Relaxed structures from a DFT study of Fe on Hf's site in HfO2 (P21/c)

They can include metastable forms and reference structures, such as a clean host or a free molecule. Learned potentials proposed many of the starting structures, and made any amorphous part.

A periodic cell (FeHf47O96, charge -2, net moment 4 μB), relaxed in HSE06:
144
Lattice="-4.2489 10.3633 -5.2169 4.2489 10.3633 5.2169 11.0918 -5.1816 -5.2374" pbc="T T T"
Hf 7.73 5.398 -8.946
O 6.173 6.515 -7.964
O 6.659 3.844 -7.721
O 6.645 9.024 -7.732
O 8.462 0.845 -7.01
O 3.373 6.054 -7.036
O 8.481 6.057 -7.032
O 8.465 11.225 -7.036
Hf 5.089 4.96 -6.767
Hf 5.086 10.147 -6.759
Hf 7.303 2.368 -6.319
Hf 2.185 7.558 -6.309
Hf 7.327 7.568 -6.321
O 9.022 -1.723 -6.037
O 3.907 3.465 -6.031
O 9.021 3.456 -6.038
O 3.92 8.635 -6.04
O -1.167 8.69 -5.997
O 9.034 8.658 -6.032
O 10.851 -3.891 -5.366
O 10.84 1.264 -5.353
O 5.752 6.44 -5.354
O 10.85 6.438 -5.351
O 5.734 1.255 -5.337
O 0.636 6.436 -5.337
O 0.623 11.618 -5.333
O 5.731 11.616 -5.345
O 10.791 11.591 -5.298
O 6.215 3.925 -5.116
O 1.156 9.106 -5.11
O 6.225 9.113 -5.121
O 8.041 1.729 -4.418
O 2.95 6.892 -4.43
O 8.052 6.912 -4.425
O -2.175 12.08 -4.426
O 2.934 12.079 -4.422
O 8.033 12.097 -4.424
Hf 9.769 -2.377 -4.158
Hf 9.768 2.803 -4.151
Hf -0.508 7.986 -4.165
Hf 4.66 7.988 -4.153
Hf 9.779 8.001 -4.157
Hf 9.808 13.157 -4.184
Hf 4.642 2.806 -4.14
Hf -0.463 13.181 -4.127
Hf 4.651 13.173 -4.138
Hf 6.867 0.218 -3.702
Hf 11.997 0.216 -3.711
Hf 1.755 5.402 -3.701
Hf 6.876 5.4 -3.715
Hf 11.994 5.393 -3.706
Hf 1.754 10.568 -3.703
Hf 6.879 10.589 -3.707
Hf 11.992 10.608 -3.739
Hf 6.879 15.749 -3.699
O 8.591 -0.865 -3.431
O 3.479 4.314 -3.414
O 8.592 4.315 -3.434
O -1.643 9.506 -3.399
O 3.485 9.488 -3.424
O 8.592 9.499 -3.427
O 3.481 14.668 -3.436
O 8.593 14.67 -3.424
O 10.412 1.331 -2.741
O 5.321 1.355 -2.733
O 0.206 6.509 -2.717
O 5.315 6.518 -2.747
O 10.418 6.51 -2.74
O 0.191 11.69 -2.725
O 5.305 11.697 -2.73
O 10.42 11.702 -2.716
O 5.311 16.884 -2.733
O 5.793 -1.333 -2.509
O 10.888 3.84 -2.511
O 0.683 3.854 -2.496
O 5.792 3.858 -2.502
O 0.67 9.03 -2.498
O 5.792 9.027 -2.518
O 10.892 9.016 -2.512
O 0.67 14.19 -2.499
O 5.789 14.209 -2.508
O 2.508 0.889 -1.824
O 7.613 0.866 -1.81
O 7.619 6.049 -1.825
O 12.737 6.049 -1.826
O 2.517 6.064 -1.816
O 2.502 11.223 -1.814
O 7.614 11.233 -1.814
O 2.479 16.357 -1.816
Hf 4.208 -0.231 -1.52
Hf -0.897 4.97 -1.529
Hf 4.228 4.97 -1.524
Hf 9.334 4.965 -1.539
Hf -0.895 10.145 -1.527
Hf 4.221 10.138 -1.531
Hf 9.343 10.149 -1.541
Hf -0.851 15.384 -1.516
Hf 4.169 15.351 -1.54
Hf 1.328 2.377 -1.096
Hf 6.432 2.378 -1.089
Hf 11.556 2.372 -1.098
Hf 11.562 7.546 -1.108
Hf 1.328 7.558 -1.09
Hf 6.445 7.559 -1.102
Hf 1.325 12.734 -1.091
Hf 6.433 12.743 -1.088
Fe 1.39 17.957 -1.06
O 3.044 3.476 -0.802
O 8.16 3.454 -0.823
O 13.251 3.461 -0.825
O 3.043 8.647 -0.805
O 8.169 8.64 -0.822
O 3.059 13.79 -0.814
O 9.991 6.435 -0.13
O 4.888 6.452 -0.147
O 4.874 11.605 -0.119
O 0.237 3.939 0.11
O 5.351 3.928 0.11
O 10.461 3.926 0.099
O 0.234 9.108 0.112
O 5.369 9.098 0.078
O 10.472 9.11 0.1
O 0.268 14.275 0.11
O 5.353 14.284 0.117
O 0.184 19.54 0.135
O 2.057 6.9 0.792
O 7.194 6.907 0.781
O 12.296 6.903 0.79
O 2.075 12.067 0.797
O 7.179 12.091 0.793
O 2.101 17.236 0.888
Hf 3.806 7.978 1.104
Hf 8.902 7.991 1.075
Hf 3.789 13.168 1.084
Hf 5.992 10.551 1.526
Hf 6.002 5.434 1.557
O 2.587 4.286 1.812
O 2.574 9.456 1.813
O 7.743 9.508 1.783
O 2.612 14.654 1.812
O 4.349 6.442 2.406
O 4.439 11.712 2.491
O 4.898 9.071 2.65
Hf 3.39 10.107 3.69
